Relaxed crystal structures

ScFe6Al6 (Immm), relaxed in r2SCAN:
{"group": "Immm", "cell": {"a": 4.931, "b": 8.484, "c": 8.528}, "sites": [["Sc", "2a", 0, 0, 0], ["Fe", "4h", 0, 0.2596, 0.5], ["Fe", "8k", 0.25, 0.25, 0.25], ["Al", "4g", 0, 0.3334, 0], ["Al", "4i", 0, 0, 0.3437], ["Al", "4j", 0.5, 0, 0.1853]]}

ScFe6Co6 (Immm), relaxed in r2SCAN:
{"group": "Immm", "cell": {"a": 4.705, "b": 8.246, "c": 8.232}, "sites": [["Sc", "2a", 0, 0, 0], ["Co", "4h", 0, 0.2728, 0.5], ["Co", "8k", 0.25, 0.25, 0.25], ["Fe", "4g", 0, 0.3555, 0], ["Fe", "4i", 0, 0, 0.3551], ["Fe", "4j", 0.5, 0, 0.2113]]}

ScFe6Co6 (R-3m), relaxed in r2SCAN:
{"group": "R-3m", "cell": {"a": 4.068, "c": 32.643}, "sites": [["Sc", "3a", 0, 0, 0], ["Co", "6c", 0, 0, 0.0801], ["Co", "6c", 0, 0, 0.3034], ["Co", "6c", 0, 0, 0.4623], ["Fe", "6c", 0, 0, 0.1532], ["Fe", "6c", 0, 0, 0.2295], ["Fe", "6c", 0, 0, 0.3874]]}

ScMn6Sn6 (P6/mmm), relaxed in PBE:
{"group": "P6/mmm", "cell": {"a": 5.406, "c": 8.95}, "sites": [["Sc", "1a", 0, 0, 0], ["Mn", "6i", 0.5, 0, 0.2477], ["Sn", "2c", "1/3", "2/3", 0], ["Sn", "2d", "1/3", "2/3", 0.5], ["Sn", "2e", 0, 0, 0.3272]]}

ScFe6Be6 (Immm), relaxed in r2SCAN:
{"group": "Immm", "cell": {"a": 4.386, "b": 7.866, "c": 7.962}, "sites": [["Sc", "2a", 0, 0, 0], ["Fe", "4h", 0, 0.2926, 0.5], ["Be", "8k", 0.25, 0.25, 0.25], ["Fe", "4g", 0, 0.3562, 0], ["Be", "4i", 0, 0, 0.3619], ["Fe", "4j", 0.5, 0, 0.2241]]}

ScFe6Pt6 (C2/m), relaxed in r2SCAN:
{"group": "I2/m", "cell": {"a": 10.247, "b": 3.678, "c": 9.922, "beta": 89.6}, "sites": [["Sc", "2a", 0, 0, 0], ["Pt", "4i", 0.6966, 0, 0.5336], ["Pt", "4i", 0.4598, 0, 0.7007], ["Pt", "4i", 0.3899, 0, 0.0794], ["Fe", "4i", 0.1639, 0, 0.2356], ["Fe", "4i", 0.2349, 0, 0.8396], ["Fe", "4i", 0.9193, 0, 0.3878]]}

ScFe6Ga6 (Immm), relaxed in r2SCAN:
{"group": "Immm", "cell": {"a": 4.918, "b": 8.592, "c": 8.604}, "sites": [["Sc", "2a", 0, 0, 0], ["Ga", "4h", 0, 0.2843, 0.5], ["Fe", "8k", 0.25, 0.25, 0.25], ["Fe", "4g", 0, 0.3405, 0], ["Ga", "4i", 0, 0, 0.3464], ["Ga", "4j", 0.5, 0, 0.2353]]}

ScFe6Co6 (C2/m), relaxed in r2SCAN:
{"group": "C2/m", "cell": {"a": 16.876, "b": 2.88, "c": 6.447, "beta": 94.33}, "sites": [["Sc", "2a", 0, 0, 0], ["Co", "4i", 0.5407, 0, 0.3276], ["Co", "4i", 0.6234, 0, 0.922], ["Co", "4i", 0.6931, 0, 0.5381], ["Fe", "4i", 0.0793, 0, 0.6187], ["Fe", "4i", 0.1531, 0, 0.2352], ["Fe", "4i", 0.2307, 0, 0.8413]]}

ScFe6Co6 (C2/m), relaxed in PBE:
{"group": "C2/m", "cell": {"a": 16.845, "b": 2.894, "c": 6.454, "beta": 94.39}, "sites": [["Sc", "2a", 0, 0, 0], ["Co", "4i", 0.5409, 0, 0.3281], ["Co", "4i", 0.6234, 0, 0.9227], ["Co", "4i", 0.692, 0, 0.5403], ["Fe", "4i", 0.0796, 0, 0.6196], ["Fe", "4i", 0.1543, 0, 0.2358], ["Fe", "4i", 0.2324, 0, 0.8421]]}
